Relaxed surfaces of TcMgSc7In23S48 (R3)

Miller indices refer to the conventional cell with roughly a = 13.1 Å, c = 35.3 Å. A slab's termination, or an adsorbate's site, needn't be the most stable one. Unless it was free, the lattice is the bulk crystal's, which may come from another functional.

A (0001) slab (23 In, 1 Mg, 48 S, 7 Sc and 1 Tc atoms, net moment 3 μB), relaxed in r2SCAN with the first 32 atoms held:
80
Lattice="13.1168 0 0 -6.5584 11.3595 0 0 0 25.9335" pbc="T T F"
S -1.017 2.077 11.447
S 5.268 9.44 11.447
S -4.251 11.202 11.447
S 5.67 2.115 11.452
S 1.965 3.808 11.452
S 8.45 3.853 11.452
S 5.555 5.392 11.452
S -0.994 5.487 11.459
S -4.243 7.754 11.452
S 2.303 7.755 11.459
S -1.309 9.477 11.459
S 2.278 11.157 11.452
In 0 0 12.58
In 6.55 0.014 12.618
In 3.295 5.68 12.618
In 9.83 5.665 12.618
Tc 6.558 3.786 13.062
In 0.002 3.779 13.33
In -3.286 9.469 13.33
In 3.285 9.471 13.33
S 7.518 1.916 14.282
S 4.459 3.891 14.282
S 7.699 5.553 14.282
S 4.567 0.039 14.404
S 11.113 0.054 14.383
S 1.049 1.709 14.383
S 10.799 3.936 14.404
S 1.311 5.71 14.407
S -2.269 7.369 14.407
S 4.309 7.385 14.404
S 0.957 9.64 14.407
S 7.514 9.597 14.383
S 10.749 0.065 8.415
S 1.24 2.018 8.415
S 7.842 2.016 8.391
S 4.383 3.56 8.391
S 0.885 5.763 8.416
S 7.45 5.784 8.391
S -2.01 7.712 8.416
S 1.125 9.244 8.416
S 7.686 9.276 8.415
S 4.223 0.095 8.453
S 10.923 3.61 8.453
S 4.529 7.655 8.453
In 0 0 8.803
In 6.609 0.008 8.751
In 3.261 5.632 8.751
In 9.805 5.719 8.751
Mg 6.558 3.786 9.577
Sc -0.017 3.788 9.709
Sc -3.27 9.48 9.709
Sc 3.286 9.451 9.709
In 3.287 1.948 10.067
In 9.787 1.873 10.067
In 6.602 7.539 10.067
In 0 7.573 10.108
Sc 3.328 1.907 15.691
Sc 9.802 1.929 15.691
Sc 6.546 7.524 15.691
Sc 0 7.573 15.706
In 0 0 16.201
In -3.205 5.637 16.264
In 3.28 5.765 16.264
In -0.074 11.317 16.264
In 6.558 3.786 16.39
In 0.037 3.754 17.047
In -3.326 9.451 17.047
In 3.289 9.515 17.047
S 5.299 1.887 17.347
S 8.833 3.645 17.347
S 5.543 5.827 17.347
S 2.233 0.243 17.417
S 8.741 0.269 17.386
S 11.79 1.813 17.417
S 2.421 3.655 17.386
S 8.513 7.436 17.386
S 5.652 9.304 17.417
S -0.993 5.895 17.46
S 1.95 7.552 17.46
S -0.957 9.272 17.46

A (0001) slab (23 In, 1 Mg, 48 S, 7 Sc and 1 Tc atoms, net moment 3 μB), relaxed in r2SCAN with the first 32 atoms held:
80
Lattice="13.1168 0 0 -6.5584 11.3595 0 0 0 26.0321" pbc="T T F"
S 0.959 5.702 11.387
S -2.1 7.678 11.387
S 1.14 9.339 11.387
S 7.514 2.024 11.488
S 0.957 2.067 11.512
S -1.991 3.826 11.509
S 4.554 3.841 11.488
S 7.607 5.495 11.488
S 4.241 7.722 11.509
S -5.247 9.497 11.512
S -2.249 11.171 11.509
S 4.29 11.155 11.512
Sc 0 0 12.705
Sc -3.242 5.738 12.654
Sc 3.21 5.682 12.654
Sc 0.032 11.298 12.654
In 6.558 3.786 13.338
In -0.05 3.754 13.36
In 3.332 9.439 13.36
In -3.282 9.526 13.36
S 1.961 0.053 14.439
S 5.573 1.67 14.391
S 12.09 1.672 14.439
S 2.266 3.987 14.376
S 8.884 3.991 14.391
S -1.307 5.694 14.419
S 5.219 5.698 14.391
S -4.239 7.403 14.376
S 2.281 7.381 14.419
S -0.974 9.645 14.419
S 5.624 9.634 14.439
S 1.972 11.329 14.376
S 2.348 0.124 8.455
S 8.888 0.104 8.468
S 5.3 1.908 8.471
S 11.836 1.972 8.455
S 2.205 3.61 8.468
S 8.815 3.636 8.471
S 5.561 5.816 8.471
S -0.909 5.908 8.544
S 1.896 7.618 8.544
S 8.582 7.645 8.468
S -0.987 9.192 8.544
S 5.491 9.264 8.455
In 0 0 9.054
In -3.271 5.713 9.242
In 3.246 5.67 9.242
In 0.025 11.336 9.242
In 6.558 3.786 9.626
In -0.004 3.783 9.685
In -3.28 9.471 9.685
In 3.284 9.464 9.685
In 3.282 1.908 10.146
In 9.823 1.888 10.146
Tc 0 7.573 10.082
In 6.57 7.563 10.146
In 3.33 1.892 15.943
In 9.814 1.938 15.943
In 6.532 7.53 15.943
In 0 7.573 15.954
In 6.543 0.046 16.405
Sc 0.02 3.805 16.422
In 9.806 5.643 16.405
In 3.327 5.67 16.405
Sc -3.273 9.44 16.422
Sc 3.253 9.474 16.422
In 0 0 16.466
Mg 6.558 3.786 16.845
S 10.831 0.073 17.443
S 1.206 1.943 17.443
S 1.033 5.763 17.442
S -2.083 7.583 17.442
S 7.638 9.344 17.443
S 1.051 9.372 17.442
S 4.277 0.047 17.464
S 7.816 1.866 17.474
S 4.267 3.658 17.474
S 10.937 3.681 17.464
S 7.593 5.835 17.474
S 4.461 7.631 17.464
